Relaxed structures: Fd-3m Si(100) on Pnma YScO3(100)

6 cells of Si(100) on 2 of YScO3(100), with [001] along [001]; the film is strained by −0.3% and −3.2% in the plane and +1.6% along its normal. The learned potential PET-MAD placed the film on the substrate, for up to three pairs of terminations. DFT then relaxed up to 6 Å on each side of the interface, with the rest of the substrate held and the rest of the film rigid, and the same atoms of each slab alone.

The interface (H12O84Sc28Si102Y28), relaxed in r2SCAN+rVV10:
254
Lattice="5.4169 0 0 0 15.7767 0 0 0 57.6" pbc="T T F"
O 3.432 0.138 6.891
O 3.432 3.809 6.89
O 3.432 8.026 6.891
O 3.432 11.697 6.89
O 0.574 1.974 7.338
O 0.574 9.863 7.338
Y 2.796 5.918 7.564
Y 2.796 13.806 7.564
Sc 5.248 0.116 7.747
Sc 5.247 3.831 7.746
Sc 5.248 8.004 7.747
Sc 5.247 11.719 7.746
Y 2.654 1.975 7.901
O 4.911 5.918 7.901
Y 2.654 9.864 7.901
O 4.911 13.807 7.901
O 1.573 4.487 8.846
O 1.574 7.346 8.846
O 1.573 12.375 8.846
O 1.574 15.235 8.846
O 4.4 0.506 9.495
O 4.399 3.435 9.493
O 4.4 8.395 9.495
O 4.399 11.324 9.493
O 1.989 1.973 10.168
Y 0.148 5.917 10.162
O 1.989 9.861 10.168
Y 0.148 13.806 10.162
Sc 2.673 0.02 10.531
Sc 2.672 3.925 10.531
Sc 2.673 7.908 10.531
Sc 2.672 11.813 10.531
O 3.386 5.917 10.778
O 3.386 13.805 10.778
Y 5.303 1.973 10.922
Y 5.303 9.861 10.922
O 1.044 4.484 11.676
O 1.046 7.349 11.677
O 1.044 12.373 11.676
O 1.046 15.237 11.677
O 3.734 0.532 12.288
O 3.734 3.413 12.288
O 3.734 8.42 12.288
O 3.734 11.301 12.288
Y 2.606 5.916 13.025
Y 2.606 13.805 13.025
O 0.702 1.972 13.063
O 0.702 9.86 13.063
Sc 0 0 13.389
Sc 0 3.944 13.389
Sc 0 7.888 13.389
Sc 0 11.832 13.389
O 4.715 5.916 13.715
O 4.715 13.805 13.715
Y 2.811 1.972 13.753
Y 2.811 9.86 13.753
O 1.683 4.476 14.491
O 1.683 7.357 14.491
O 1.683 12.364 14.491
O 1.683 15.245 14.491
O 4.392 0.532 15.145
O 4.392 3.413 15.145
O 4.392 8.42 15.145
O 4.392 11.301 15.145
O 2.006 1.972 15.921
Y 0.102 5.916 15.883
O 2.006 9.86 15.921
Y 0.102 13.805 15.883
Sc 2.708 0 16.247
Sc 2.708 3.944 16.247
Sc 2.708 7.888 16.247
Sc 2.708 11.832 16.247
Y 5.314 1.972 16.61
O 3.41 5.916 16.573
Y 5.314 9.86 16.61
O 3.41 13.805 16.573
O 1.025 4.476 17.348
O 1.025 7.357 17.348
O 1.025 12.364 17.348
O 1.025 15.245 17.348
O 3.734 0.532 18.003
O 3.734 3.413 18.003
O 3.734 8.42 18.003
O 3.734 11.301 18.003
Y 2.606 5.916 18.74
Y 2.606 13.805 18.74
O 0.702 1.972 18.778
O 0.702 9.86 18.778
Sc 0 0 19.104
Sc 0 3.944 19.104
Sc 0 7.888 19.104
Sc 0 11.832 19.104
O 4.715 5.916 19.43
O 4.715 13.805 19.43
Y 2.811 1.972 19.468
Y 2.811 9.86 19.468
O 1.683 4.476 20.206
O 1.683 7.357 20.206
O 1.683 12.364 20.206
O 1.683 15.245 20.206
O 4.335 3.392 20.763
O 4.388 11.259 20.844
O 4.428 0.504 20.912
O 4.395 8.397 20.856
Y 0.083 5.937 21.604
O 2.046 1.953 21.693
O 2.032 9.844 21.659
Y 0.125 13.836 21.661
Sc 2.694 3.976 21.887
Sc 2.743 11.817 21.936
Sc 2.71 7.875 21.953
Sc 2.726 15.773 21.97
O 3.367 5.925 22.214
Y 5.315 2.096 22.288
Y 5.327 9.819 22.335
O 3.393 13.786 22.268
O 0.957 4.398 22.943
O 1.025 12.215 22.967
O 1.015 7.374 23.082
O 1.129 15.254 23.18
O 3.749 3.483 23.564
O 3.771 8.444 23.682
O 3.787 11.304 23.752
O 3.664 0.356 23.883
O 0.41 1.986 24.41
Y 2.563 5.77 24.38
O 0.634 9.821 24.542
Y 2.842 13.924 24.474
Sc 0.13 11.886 24.69
O 4.993 13.758 24.688
Sc 0.014 0.001 24.903
Y 2.542 2.171 24.864
Sc 5.326 4.011 24.909
Sc 5.368 7.768 24.85
O 4.641 5.926 25.004
Y 2.72 9.822 25.035
O 1.742 4.162 25.539
O 1.784 7.35 25.808
O 1.951 12.083 25.767
O 1.62 0.45 26.187
Si 3.858 3.163 27.29
Si 2.228 7.143 27.441
Si 4.068 8.723 27.419
Si 2.256 12.41 27.429
Si 3.97 14.207 27.381
Si 1.997 1.285 27.627
Si 3.022 5.083 28.476
Si 3.037 10.476 28.642
Si 0.298 13.13 28.599
Si 0.225 2.441 28.662
Si 0.356 7.794 28.748
Si 3.069 15.584 29.002
Si 1.595 3.882 29.964
Si 4.391 6.35 30.004
Si 4.454 11.724 30.027
Si 1.647 9.198 30.088
Si 4.438 1.194 30.211
Si 1.563 14.331 30.177
Si 2.969 2.559 31.415
Si 3.025 7.761 31.384
Si 3.021 12.997 31.431
Si 0.301 5.122 31.466
Si 0.289 10.424 31.496
Si 0.3 15.651 31.564
Si 1.646 1.202 32.838
Si 4.354 3.831 32.838
Si 1.646 6.461 32.838
Si 4.354 9.09 32.838
Si 1.646 11.72 32.838
Si 4.354 14.349 32.838
Si 0.291 2.517 34.217
Si 3 5.146 34.217
Si 0.291 7.776 34.217
Si 3 10.405 34.217
Si 0.291 13.034 34.217
Si 3 15.664 34.217
Si 4.354 1.202 35.597
Si 1.646 3.831 35.597
Si 4.354 6.461 35.597
Si 1.646 9.09 35.597
Si 4.354 11.72 35.597
Si 1.646 14.349 35.597
Si 3 2.517 36.976
Si 0.291 5.146 36.976
Si 3 7.776 36.976
Si 0.291 10.405 36.976
Si 3 13.034 36.976
Si 0.291 15.664 36.976
Si 1.646 1.202 38.355
Si 4.354 3.831 38.355
Si 1.646 6.461 38.355
Si 4.354 9.09 38.355
Si 1.646 11.72 38.355
Si 4.354 14.349 38.355
Si 0.291 2.517 39.734
Si 3 5.146 39.734
Si 0.291 7.776 39.734
Si 3 10.405 39.734
Si 0.291 13.034 39.734
Si 3 15.664 39.734
Si 4.354 1.202 41.114
Si 1.646 3.831 41.114
Si 4.354 6.461 41.114
Si 1.646 9.09 41.114
Si 4.354 11.72 41.114
Si 1.646 14.349 41.114
Si 3 2.517 42.493
Si 0.291 5.146 42.493
Si 3 7.776 42.493
Si 0.291 10.405 42.493
Si 3 13.034 42.493
Si 0.291 15.664 42.493
Si 1.646 1.202 43.872
Si 4.354 3.831 43.872
Si 1.646 6.461 43.872
Si 4.354 9.09 43.872
Si 1.646 11.72 43.872
Si 4.354 14.349 43.872
Si 0.295 2.52 45.246
Si 3.003 5.149 45.246
Si 0.295 7.779 45.246
Si 3.003 10.408 45.246
Si 0.295 13.038 45.246
Si 3.003 15.667 45.246
Si 4.375 1.188 46.622
Si 1.667 3.818 46.622
Si 4.375 6.447 46.622
Si 1.667 9.077 46.622
Si 4.375 11.706 46.622
Si 1.667 14.335 46.622
Si 3.024 2.503 47.997
Si 0.316 5.133 47.997
Si 3.024 7.762 47.997
Si 0.316 10.392 47.997
Si 3.024 13.021 47.997
Si 0.316 15.65 47.997
Si 1.439 1.427 49.309
Si 4.147 4.057 49.309
Si 1.439 6.686 49.309
Si 4.147 9.316 49.309
Si 1.439 11.945 49.309
Si 4.147 14.575 49.309
H 0.416 2.485 49.51
H 3.125 5.114 49.51
H 0.416 7.744 49.51
H 3.125 10.373 49.51
H 0.416 13.003 49.51
H 3.125 15.632 49.51
H 1.801 1.031 50.694
H 4.509 3.661 50.694
H 1.801 6.29 50.694
H 4.509 8.92 50.694
H 1.801 11.549 50.694
H 4.509 14.179 50.694

The strained slab of Fd-3m Si(100) alone (H12Si102), relaxed in r2SCAN+rVV10:
114
Lattice="5.4169 0 0 0 15.7767 0 0 0 38.4" pbc="T T F"
Si 2.079 1.583 7.467
Si 2.08 6.842 7.466
Si 2.076 12.101 7.466
Si 3.676 3.124 8.14
Si 3.677 8.383 8.14
Si 3.673 13.641 8.139
Si 0.375 2.463 8.863
Si 2.947 5.199 8.921
Si 0.376 7.722 8.862
Si 2.945 10.457 8.921
Si 0.372 12.981 8.861
Si 2.945 15.716 8.922
Si 4.392 1.166 10.293
Si 1.539 3.91 10.305
Si 4.393 6.426 10.294
Si 1.538 9.169 10.305
Si 4.391 11.684 10.293
Si 1.537 14.427 10.305
Si 2.976 2.549 11.626
Si 2.975 7.808 11.626
Si 2.975 13.067 11.626
Si 0.269 5.181 11.757
Si 0.268 10.44 11.757
Si 0.269 15.699 11.756
Si 1.626 1.231 13.07
Si 4.335 3.861 13.07
Si 1.626 6.49 13.07
Si 4.335 9.12 13.07
Si 1.626 11.749 13.07
Si 4.335 14.379 13.07
Si 0.272 2.546 14.45
Si 2.98 5.176 14.45
Si 0.272 7.805 14.45
Si 2.98 10.434 14.45
Si 0.272 13.064 14.45
Si 2.98 15.693 14.45
Si 4.335 1.231 15.829
Si 1.626 3.861 15.829
Si 4.335 6.49 15.829
Si 1.626 9.12 15.829
Si 4.335 11.749 15.829
Si 1.626 14.379 15.829
Si 2.98 2.546 17.208
Si 0.272 5.176 17.208
Si 2.98 7.805 17.208
Si 0.272 10.434 17.208
Si 2.98 13.064 17.208
Si 0.272 15.693 17.208
Si 1.626 1.231 18.587
Si 4.335 3.861 18.587
Si 1.626 6.49 18.587
Si 4.335 9.12 18.587
Si 1.626 11.749 18.587
Si 4.335 14.379 18.587
Si 0.272 2.546 19.966
Si 2.98 5.176 19.966
Si 0.272 7.805 19.966
Si 2.98 10.434 19.966
Si 0.272 13.064 19.966
Si 2.98 15.693 19.966
Si 4.335 1.231 21.346
Si 1.626 3.861 21.346
Si 4.335 6.49 21.346
Si 1.626 9.12 21.346
Si 4.335 11.749 21.346
Si 1.626 14.379 21.346
Si 2.98 2.546 22.725
Si 0.272 5.176 22.725
Si 2.98 7.805 22.725
Si 0.272 10.434 22.725
Si 2.98 13.064 22.725
Si 0.272 15.693 22.725
Si 1.626 1.231 24.104
Si 4.335 3.861 24.104
Si 1.626 6.49 24.104
Si 4.335 9.12 24.104
Si 1.626 11.749 24.104
Si 4.335 14.379 24.104
Si 0.275 2.549 25.479
Si 2.983 5.179 25.479
Si 0.275 7.808 25.479
Si 2.983 10.438 25.479
Si 0.275 13.067 25.479
Si 2.983 15.697 25.479
Si 4.356 1.218 26.855
Si 1.647 3.847 26.855
Si 4.356 6.477 26.855
Si 1.647 9.106 26.855
Si 4.356 11.736 26.855
Si 1.647 14.365 26.855
Si 3.005 2.533 28.229
Si 0.296 5.162 28.229
Si 3.005 7.792 28.229
Si 0.296 10.421 28.229
Si 3.005 13.05 28.229
Si 0.296 15.68 28.229
Si 1.419 1.457 29.541
Si 4.128 4.086 29.541
Si 1.419 6.716 29.541
Si 4.128 9.345 29.541
Si 1.419 11.975 29.541
Si 4.128 14.604 29.541
H 0.397 2.514 29.742
H 3.105 5.144 29.742
H 0.397 7.773 29.742
H 3.105 10.403 29.742
H 0.397 13.032 29.742
H 3.105 15.662 29.742
H 1.781 1.061 30.926
H 4.49 3.69 30.926
H 1.781 6.32 30.926
H 4.49 8.949 30.926
H 1.781 11.579 30.926
H 4.49 14.208 30.926
